Relaxed crystal structures

SrAg2S2 (I41/amd), relaxed in r2SCAN+rVV10:
{"group": "I4_1/amd", "origin": 2, "cell": {"a": 6.029, "c": 12.813}, "sites": [["Ag", "8c", 0, 0, 0], ["Sr", "4b", 0, 0.25, 0.375], ["S", "8e", 0, 0.25, 0.1444]]}

SrS3 (P-421m), relaxed in r2SCAN+rVV10:
{"group": "P-42_1m", "cell": {"a": 6.71, "c": 3.922}, "sites": [["Sr", "2a", 0, 0, 0], ["S", "2c", 0, 0.5, 0.1924], ["S", "4e", 0.1855, 0.6855, 0.4767]]}

SrInS2F (Pmmn), relaxed in r2SCAN+rVV10:
{"group": "Pmmn", "origin": 2, "cell": {"a": 3.87, "b": 4.115, "c": 13.657}, "sites": [["F", "2b", 0.25, 0.75, 0.004], ["Sr", "2a", 0.25, 0.25, 0.1048], ["S", "2a", 0.25, 0.25, 0.7928], ["In", "2b", 0.25, 0.75, 0.3372], ["S", "2a", 0.25, 0.25, 0.4267]]}

SrHgP2S6 (P312), relaxed in r2SCAN+rVV10:
{"group": "P312", "cell": {"a": 6.496, "c": 6.814}, "sites": [["Sr", "1c", "1/3", "2/3", 0], ["Hg", "1e", "2/3", "1/3", 0], ["P", "2g", 0, 0, 0.1672], ["S", "6l", 0.3115, 0.0279, 0.2555]]}

LiSrVS4 (I-4), relaxed in r2SCAN+rVV10:
{"group": "I-4", "cell": {"a": 6.531, "c": 7.592}, "sites": [["Sr", "2a", 0, 0, 0], ["V", "2b", 0, 0, 0.5], ["Li", "2c", 0, 0.5, 0.25], ["S", "8g", 0.1906, 0.1896, 0.3369]]}

LiSrAsS4 (I-4), relaxed in r2SCAN+rVV10:
{"group": "I-4", "cell": {"a": 6.507, "c": 7.684}, "sites": [["Sr", "2a", 0, 0, 0], ["As", "2b", 0, 0, 0.5], ["Li", "2c", 0, 0.5, 0.25], ["S", "8g", 0.1915, 0.1909, 0.3343]]}

Li2SrTiS4 (I-42m), relaxed in r2SCAN:
{"group": "I-42m", "cell": {"a": 6.615, "c": 7.887}, "sites": [["Sr", "2a", 0, 0, 0], ["Ti", "2b", 0, 0, 0.5], ["Li", "4d", 0, 0.5, 0.25], ["S", "8i", 0.1993, 0.1993, 0.3366]]}

SrCdSnS4 (I-4), relaxed in r2SCAN:
{"group": "I-4", "cell": {"a": 6.842, "c": 7.89}, "sites": [["Sr", "2a", 0, 0, 0], ["Sn", "2b", 0, 0, 0.5], ["Cd", "2c", 0, 0.5, 0.25], ["S", "8g", 0.2064, 0.201, 0.3269]]}

SrZnSnS4 (I-4), relaxed in r2SCAN:
{"group": "I-4", "cell": {"a": 6.665, "c": 8.086}, "sites": [["Sr", "2a", 0, 0, 0], ["Sn", "2b", 0, 0, 0.5], ["Zn", "2c", 0, 0.5, 0.25], ["S", "8g", 0.1949, 0.2224, 0.3312]]}

SrCdGeS4 (I-4), relaxed in r2SCAN:
{"group": "I-4", "cell": {"a": 6.693, "c": 7.719}, "sites": [["Sr", "2a", 0, 0, 0], ["Ge", "2b", 0, 0, 0.5], ["Cd", "2c", 0, 0.5, 0.25], ["S", "8g", 0.1977, 0.188, 0.3369]]}

SrHgSnS4 (I-4), relaxed in r2SCAN:
{"group": "I-4", "cell": {"a": 6.847, "c": 7.908}, "sites": [["Sr", "2a", 0, 0, 0], ["Sn", "2b", 0, 0, 0.5], ["Hg", "2c", 0, 0.5, 0.25], ["S", "8g", 0.2086, 0.1974, 0.3261]]}

SrCdSnS4 (I-4), relaxed in r2SCAN+rVV10:
{"group": "I-4", "cell": {"a": 6.792, "c": 7.801}, "sites": [["Sr", "2a", 0, 0, 0], ["Sn", "2b", 0, 0, 0.5], ["Cd", "2c", 0, 0.5, 0.25], ["S", "8g", 0.2102, 0.1999, 0.3256]]}
